Relaxed surfaces of HgMg2CdTe4 (I-4)

Miller indices refer to the conventional cell with roughly a = 6.5 Å, c = 12.9 Å. A slab's termination, or an adsorbate's site, needn't be the most stable one. Unless it was free, the lattice is the bulk crystal's, which may come from another functional.

A (110) slab (3 Cd, 3 Hg, 6 Mg and 12 Te atoms), relaxed in r2SCAN+rVV10 with the first 8 atoms held:
24
Lattice="7.9467 0 0 -2.68 7.4811 0 0 0 25.8761" pbc="T T F"
Cd 3.973 0 11.798
Te 3.981 2.824 11.765
Mg -1.34 3.741 11.798
Te -1.362 6.522 11.832
Mg 0 0 14.085
Te -0.035 2.781 14.059
Hg 2.633 3.741 14.085
Te 2.637 6.577 14.112
Te -1.432 6.613 6.954
Te 3.809 2.87 7.059
Mg 3.612 0.25 7.78
Cd 6.215 3.991 7.803
Mg 2.664 3.718 9.431
Hg -2.552 7.402 9.383
Te 2.654 6.508 9.517
Te 0.032 2.79 9.578
Te -1.3 6.537 16.296
Te 4.011 2.749 16.366
Cd -1.259 3.704 16.468
Mg 1.337 7.441 16.458
Hg 7.537 0.278 18.061
Mg 2.29 3.979 18.089
Te 2.475 6.598 18.835
Te -0.094 2.898 18.887

A (100) slab (4 Cd, 4 Hg, 8 Mg and 16 Te atoms), relaxed in r2SCAN+rVV10:
32
Lattice="6.4694 0 0 0 12.9959 0 0 0 27.3082" pbc="T T F"
Te 0.902 1.161 7.305
Te 5.406 12.171 7.335
Hg 4.54 4.906 8.3
Mg 3.154 0.203 8.848
Cd 0.066 3.048 9.269
Mg 6.144 10.398 9.388
Te 4.815 8.162 10.123
Te 1.705 5.033 10.228
Te 1.845 11.466 10.58
Te 4.616 1.661 10.705
Mg 0.005 6.622 11.786
Mg 3.009 3.477 12.093
Cd 3.504 9.651 12.095
Hg 0.047 0.042 12.181
Te 4.872 4.976 13.493
Te 1.576 8.208 13.529
Te 1.659 1.71 13.779
Te 4.832 11.474 13.815
Hg 3.188 6.54 15.128
Cd 6.2 3.153 15.213
Mg 0.225 9.975 15.215
Mg 3.229 0.124 15.522
Te 5.088 8.159 16.603
Te 1.39 4.968 16.728
Te 1.53 11.531 17.08
Te 4.889 1.664 17.186
Mg 3.56 3.9 17.92
Cd 3.169 9.545 18.039
Mg 0.081 6.701 18.46
Hg 5.164 11.404 19.008
Te 4.299 5.673 19.973
Te 2.333 7.659 20.003

A (102) slab (5 Cd, 5 Hg, 10 Mg and 20 Te atoms), relaxed in r2SCAN+rVV10 with the first 8 atoms held:
40
Lattice="6.4694 0 0 0 18.3386 0 0 0 23.6091" pbc="T T F"
Te 1.575 0.058 11.808
Cd 3.235 2.343 11.808
Te 1.623 4.661 11.775
Mg 3.235 6.927 11.808
Te 1.66 9.22 11.816
Mg 3.235 11.512 11.808
Te 1.612 13.771 11.835
Hg 3.235 16.097 11.808
Te 1.492 9.215 6.933
Te 1.498 13.786 7.019
Te 1.452 -0.001 7.061
Te 1.437 4.631 7.053
Mg 2.785 11.495 7.729
Hg 2.725 2.322 7.849
Cd 2.782 6.921 7.81
Mg 2.779 16.065 7.786
Mg 0.043 0.036 9.438
Mg 0.021 4.641 9.44
Hg 0.154 9.235 9.379
Cd 0.062 13.769 9.429
Te 4.842 11.488 9.534
Te 4.901 16.098 9.507
Te 4.932 2.332 9.555
Te 4.903 6.931 9.583
Te 4.903 11.531 14.027
Te 4.883 2.357 14.109
Te 4.846 6.912 14.076
Te 4.946 16.11 14.073
Mg 0.035 0.087 14.175
Hg 0.152 4.648 14.231
Cd 0.05 9.202 14.189
Mg 0.044 13.804 14.185
Hg 2.742 11.527 15.782
Cd 2.756 16.125 15.77
Mg 2.783 2.372 15.861
Mg 2.79 6.939 15.876
Te 1.455 0.095 16.543
Te 1.467 9.213 16.612
Te 1.444 13.831 16.576
Te 1.513 4.656 16.668

A (101) slab (6 Cd, 6 Hg, 12 Mg and 24 Te atoms), relaxed in r2SCAN+rVV10 with the first 26 atoms held:
48
Lattice="7.9467 0 0 -2.68 11.8183 0 0 0 31.7544" pbc="T T F"
Te -1.318 5.893 11.496
Te 1.316 11.803 11.496
Cd 3.973 5.312 12.26
Cd -1.34 11.221 12.26
Te 0.035 1.801 12.981
Te 2.669 7.71 12.981
Hg 5.313 1.174 13.708
Hg 0 7.083 13.708
Te 3.966 3.551 14.467
Te -1.348 9.46 14.467
Mg 1.34 2.944 15.156
Mg 3.973 8.853 15.156
Te -0.003 5.267 15.887
Te 2.63 11.176 15.887
Mg 5.313 4.715 16.603
Mg 0 10.624 16.603
Te 1.362 1.158 17.287
Te 3.996 7.067 17.287
Cd 6.653 0.576 18.051
Cd 1.34 6.486 18.051
Te 5.349 2.975 18.773
Te 0.035 8.884 18.773
Hg 2.68 2.347 19.499
Hg 5.313 8.256 19.499
Te 1.332 4.724 20.259
Te 3.966 10.633 20.259
Te 3.017 0.012 7.164
Hg 0.74 1.026 8.016
Te 6.665 2.745 8.438
Te 1.277 8.565 8.458
Mg 4.289 1.443 9.093
Hg 2.058 6.117 9.155
Mg -1.032 8.158 9.912
Te 5.202 10.226 10.003
Te 2.74 3.744 10.211
Mg -0.046 3.46 10.779
Mg 2.672 9.477 10.785
Mg 6.659 4.058 20.999
Mg 1.371 9.89 20.997
Te 2.477 0.376 21.534
Te 5.344 6.422 21.694
Mg 2.618 6.472 21.955
Mg 5.14 11.718 22.682
Cd 4.589 1.392 22.773
Te 6.894 2.518 23.315
Te 1.428 8.443 23.321
Cd -1.344 8.401 23.382
Te 5.069 10.089 24.762

A (110) slab (6 Cd, 6 Hg, 12 Mg and 24 Te atoms), relaxed in r2SCAN+rVV10:
48
Lattice="9.1491 0 0 0 12.9959 0 0 0 28.156" pbc="T T F"
Te 2.147 1.685 6.995
Te 7.027 1.759 7.075
Hg 4.59 0.8 7.676
Mg 0.007 0.397 8.053
Te 4.588 4.928 9.173
Te 9.107 5.07 9.238
Cd 2.203 3.43 9.281
Mg 6.921 3.411 9.359
Te 4.554 11.339 9.428
Te 0.003 11.131 9.574
Mg 2.362 9.91 10.209
Cd 6.748 9.912 10.298
Te 2.303 1.615 11.609
Te 6.842 1.598 11.601
Mg 0.011 6.308 11.644
Hg 4.579 5.913 11.687
Mg 4.563 12.986 11.745
Te 2.33 7.844 11.919
Te 6.834 7.828 12.036
Hg 0.014 12.993 11.977
Te 4.598 11.219 13.93
Mg 2.286 3.083 13.963
Cd 6.867 3.064 14.003
Te 0.021 4.734 13.992
Te 4.551 4.721 14.226
Cd 2.282 9.562 14.153
Mg 6.863 9.581 14.193
Te 9.128 11.232 14.164
Te 2.315 1.331 16.12
Te 6.819 1.346 16.237
Hg 9.135 6.495 16.179
Mg 4.586 6.488 16.411
Te 6.846 8.113 16.547
Hg 4.57 12.411 16.469
Mg 9.139 12.806 16.512
Te 2.307 8.096 16.555
Cd 2.401 3.414 17.858
Mg 6.788 3.412 17.947
Te 9.147 4.633 18.582
Te 4.595 4.841 18.728
Mg 2.228 9.909 18.797
Cd 6.946 9.928 18.875
Te 0.042 11.567 18.918
Te 4.561 11.426 18.983
Mg 9.142 6.895 20.103
Hg 4.559 7.298 20.479
Te 2.122 8.257 21.081
Te 7.002 8.183 21.161
